Relaxed structures: R-3m RbErS2(0001) on Fm-3m ZrO2(111)

6 cells of RbErS2(0001) on 8 of ZrO2(111), with [1-100] along [10-1]; the film is strained by +3.7% and +3.7% in the plane and −2.8% along its normal. The learned potential PET-MAD placed the film on the substrate, for up to three pairs of terminations. DFT then relaxed up to 6 Å on each side of the interface, with the rest of the substrate held and the rest of the film rigid, and the same atoms of each slab alone.

The interface (18 Er, 112 O, 18 Rb, 36 S and 56 Zr atoms), relaxed in r2SCAN+rVV10:
240
Lattice="7.1852 0 0 0 12.4452 0 0 0 57.6" pbc="T T F"
O 0.003 2.074 6.912
O 3.596 2.074 6.912
O 1.799 5.186 6.912
O 5.392 5.186 6.912
O 0.003 8.297 6.912
O 3.596 8.297 6.912
O 1.799 11.408 6.912
O 5.392 11.408 6.912
Zr 1.795 3.103 7.707
Zr 5.387 3.103 7.707
Zr 3.591 6.214 7.707
Zr 7.184 6.214 7.707
Zr 1.795 9.326 7.707
Zr 5.387 9.326 7.707
Zr 3.591 12.437 7.707
Zr 7.184 12.437 7.707
O 1.798 1.035 8.447
O 5.391 1.035 8.447
O 0.002 4.146 8.447
O 3.595 4.146 8.447
O 1.798 7.258 8.447
O 5.391 7.258 8.447
O 0.002 10.369 8.447
O 3.595 10.369 8.447
O 1.797 3.109 9.854
O 5.39 3.109 9.854
O 0.001 6.221 9.854
O 3.593 6.221 9.854
O 1.797 9.332 9.854
O 5.39 9.332 9.854
O 0.001 12.443 9.854
O 3.593 12.443 9.854
Zr 1.792 1.035 10.6
Zr 5.385 1.035 10.6
Zr 3.588 4.146 10.6
Zr 7.181 4.146 10.6
Zr 1.792 7.257 10.6
Zr 5.385 7.257 10.6
Zr 3.588 10.369 10.6
Zr 7.181 10.369 10.6
O 0.001 2.072 11.329
O 3.593 2.072 11.329
O 1.797 5.184 11.329
O 5.39 5.184 11.329
O 0.001 8.295 11.329
O 3.593 8.295 11.329
O 1.797 11.406 11.329
O 5.39 11.406 11.329
O 1.796 1.037 12.799
O 5.389 1.037 12.799
O 0 4.148 12.799
O 3.593 4.148 12.799
O 1.796 7.26 12.799
O 5.389 7.26 12.799
O 0 10.371 12.799
O 3.593 10.371 12.799
Zr 0 2.074 13.532
Zr 3.593 2.074 13.532
Zr 1.796 5.186 13.532
Zr 5.389 5.186 13.532
Zr 0 8.297 13.532
Zr 3.593 8.297 13.532
Zr 1.796 11.408 13.532
Zr 5.389 11.408 13.532
O 0 0 14.265
O 3.593 0 14.265
O 1.796 3.111 14.265
O 5.389 3.111 14.265
O 0 6.223 14.265
O 3.593 6.223 14.265
O 1.796 9.334 14.265
O 5.389 9.334 14.265
O 0 2.074 15.732
O 3.593 2.074 15.732
O 1.796 5.186 15.732
O 5.389 5.186 15.732
O 0 8.297 15.732
O 3.593 8.297 15.732
O 1.796 11.408 15.732
O 5.389 11.408 15.732
Zr 0 0 16.465
Zr 3.593 0 16.465
Zr 1.796 3.111 16.465
Zr 5.389 3.111 16.465
Zr 0 6.223 16.465
Zr 3.593 6.223 16.465
Zr 1.796 9.334 16.465
Zr 5.389 9.334 16.465
O 1.796 1.037 17.199
O 5.389 1.037 17.199
O 0 4.148 17.199
O 3.593 4.148 17.199
O 1.796 7.26 17.199
O 5.389 7.26 17.199
O 0 10.371 17.199
O 3.593 10.371 17.199
O 0 0 18.665
O 3.593 0 18.665
O 1.796 3.111 18.665
O 5.389 3.111 18.665
O 0 6.223 18.665
O 3.593 6.223 18.665
O 1.796 9.334 18.665
O 5.389 9.334 18.665
Zr 1.796 1.037 19.399
Zr 5.389 1.037 19.399
Zr 0 4.148 19.399
Zr 3.593 4.148 19.399
Zr 1.796 7.26 19.399
Zr 5.389 7.26 19.399
Zr 0 10.371 19.399
Zr 3.593 10.371 19.399
O 0 2.074 20.132
O 3.593 2.074 20.132
O 1.796 5.186 20.132
O 5.389 5.186 20.132
O 0 8.297 20.132
O 3.593 8.297 20.132
O 1.796 11.408 20.132
O 5.389 11.408 20.132
O 1.812 1.078 21.635
O 5.369 1.066 21.642
O 0.012 4.128 21.586
O 3.591 4.114 21.602
O 1.784 7.288 21.641
O 5.407 7.294 21.63
O 7.172 10.33 21.617
O 3.593 10.355 21.576
Zr 0.003 2.092 22.323
Zr 3.592 2.088 22.328
Zr 1.803 5.187 22.349
Zr 5.401 5.183 22.337
Zr 3.588 8.311 22.35
Zr 7.183 8.303 22.315
Zr 1.799 11.398 22.348
Zr 5.372 11.4 22.343
O 3.618 6.187 23.037
O 0.001 12.422 23.019
O 1.789 3.171 23.143
O 5.407 3.167 23.118
O 0.002 6.167 23.074
O 1.835 9.386 23.123
O 5.327 9.377 23.14
O 3.574 12.376 23.091
O 7.179 8.283 24.417
O 3.615 2.017 24.457
O 7.183 2.017 24.463
O 3.553 8.191 24.524
O 5.422 11.485 24.531
O 5.378 5.25 24.551
O 1.841 5.295 24.551
O 1.743 11.468 24.553
Zr 3.569 0.005 25.233
Zr 7.169 0.045 25.159
Zr 5.382 3.076 25.248
Zr 3.652 6.2 25.202
Zr 0.03 6.288 25.216
Zr 1.819 3.101 25.264
Zr 1.764 9.308 25.27
Zr 5.38 9.33 25.267
O 0.025 4.099 26.001
O 3.601 4.076 25.997
O 3.593 10.35 25.95
O 1.811 1.111 26.06
O 5.405 1.103 26.082
O 5.453 7.335 26.078
O 1.642 7.372 26.131
O 7.153 10.275 26.073
Rb 7.129 8.081 28.916
Rb 7.109 3.917 29.011
Rb 7.094 12.23 28.954
S 1.124 1.846 31.001
S 4.738 3.926 31.027
S 1.126 6.006 30.989
S 4.751 8.077 31.006
S 1.125 10.154 30.978
S 4.747 12.226 31.017
Er 5.904 1.85 32.418
Er 2.364 3.929 32.368
Er 5.906 6.01 32.407
Er 2.369 8.079 32.351
Er 5.909 10.147 32.402
Er 2.365 12.221 32.36
S 3.518 1.852 33.799
S 7.141 3.931 33.801
S 3.519 6.007 33.793
S 7.146 8.079 33.795
S 3.521 10.148 33.79
S 7.143 12.22 33.8
Rb 1.139 1.854 36.095
Rb 4.732 3.928 36.095
Rb 1.139 6.002 36.095
Rb 4.732 8.077 36.095
Rb 1.139 10.151 36.095
Rb 4.732 12.225 36.095
S 5.929 1.854 38.395
S 2.336 3.928 38.395
S 5.929 6.002 38.395
S 2.336 8.077 38.395
S 5.929 10.151 38.395
S 2.336 12.225 38.395
Er 3.535 1.854 39.794
Er 7.128 3.928 39.794
Er 3.535 6.003 39.794
Er 7.128 8.077 39.794
Er 3.535 10.151 39.794
Er 7.128 12.225 39.794
S 1.139 1.853 41.193
S 4.732 3.927 41.193
S 1.139 6.002 41.193
S 4.732 8.076 41.193
S 1.139 10.15 41.193
S 4.732 12.224 41.193
Rb 5.929 1.854 43.493
Rb 2.337 3.928 43.493
Rb 5.929 6.002 43.493
Rb 2.337 8.077 43.493
Rb 5.929 10.151 43.493
Rb 2.337 12.225 43.493
S 3.551 1.853 45.778
S 7.107 3.927 45.779
S 3.551 6.002 45.778
S 7.107 8.076 45.779
S 3.551 10.15 45.778
S 7.107 12.224 45.779
Er 1.162 1.85 47.194
Er 1.162 5.998 47.194
Er 1.162 10.147 47.194
Er 4.706 3.923 47.251
Er 4.706 8.071 47.251
Er 4.706 12.22 47.251
S 2.324 3.927 48.633
S 2.324 8.075 48.633
S 2.324 12.224 48.633
S 5.947 1.851 48.665
S 5.947 6 48.665
S 5.947 10.148 48.665
Rb 7.151 3.924 50.68
Rb 7.151 8.072 50.68
Rb 7.151 12.22 50.68

The strained slab of R-3m RbErS2(0001) alone (18 Er, 18 Rb and 36 S atoms), relaxed in r2SCAN+rVV10:
72
Lattice="7.1852 0 0 0 12.4452 0 0 0 35.84" pbc="T T F"
Rb 7.107 3.931 7.123
Rb 7.107 8.079 7.123
Rb 7.107 12.227 7.123
S 1.133 1.857 9.087
S 4.749 3.931 9.122
S 1.133 6.005 9.087
S 4.749 8.079 9.122
S 1.133 10.153 9.087
S 4.749 12.228 9.122
Er 5.909 1.857 10.53
Er 2.375 3.931 10.479
Er 5.909 6.005 10.53
Er 2.375 8.079 10.479
Er 5.909 10.153 10.53
Er 2.375 12.228 10.479
S 3.523 1.857 11.905
S 7.153 3.931 11.908
S 3.523 6.005 11.905
S 7.153 8.079 11.908
S 3.523 10.154 11.905
S 7.153 12.228 11.908
Rb 1.147 1.857 14.221
Rb 4.739 3.931 14.221
Rb 1.147 6.006 14.221
Rb 4.739 8.08 14.221
Rb 1.147 10.154 14.221
Rb 4.739 12.228 14.221
S 5.936 1.857 16.52
S 2.344 3.931 16.52
S 5.936 6.006 16.52
S 2.344 8.08 16.52
S 5.936 10.154 16.52
S 2.344 12.228 16.52
Er 3.542 1.857 17.919
Er 7.135 3.932 17.919
Er 3.542 6.006 17.919
Er 7.135 8.08 17.919
Er 3.542 10.154 17.919
Er 7.135 12.228 17.919
S 1.147 1.856 19.318
S 4.739 3.931 19.318
S 1.147 6.005 19.318
S 4.739 8.079 19.318
S 1.147 10.153 19.318
S 4.739 12.227 19.318
Rb 5.937 1.857 21.618
Rb 2.344 3.931 21.618
Rb 5.937 6.006 21.618
Rb 2.344 8.08 21.618
Rb 5.937 10.154 21.618
Rb 2.344 12.228 21.618
S 3.558 1.857 23.904
S 7.114 3.931 23.904
S 3.558 6.005 23.904
S 7.114 8.079 23.904
S 3.558 10.154 23.904
S 7.114 12.227 23.904
Er 1.169 1.853 25.319
Er 1.169 6.002 25.319
Er 1.169 10.15 25.319
Er 4.713 3.926 25.376
Er 4.713 8.074 25.376
Er 4.713 12.223 25.376
S 5.954 1.855 26.79
S 2.331 3.93 26.758
S 5.954 6.003 26.79
S 2.331 8.078 26.758
S 5.954 10.151 26.79
S 2.331 12.227 26.758
Rb 7.159 3.927 28.805
Rb 7.159 8.075 28.805
Rb 7.159 12.224 28.805
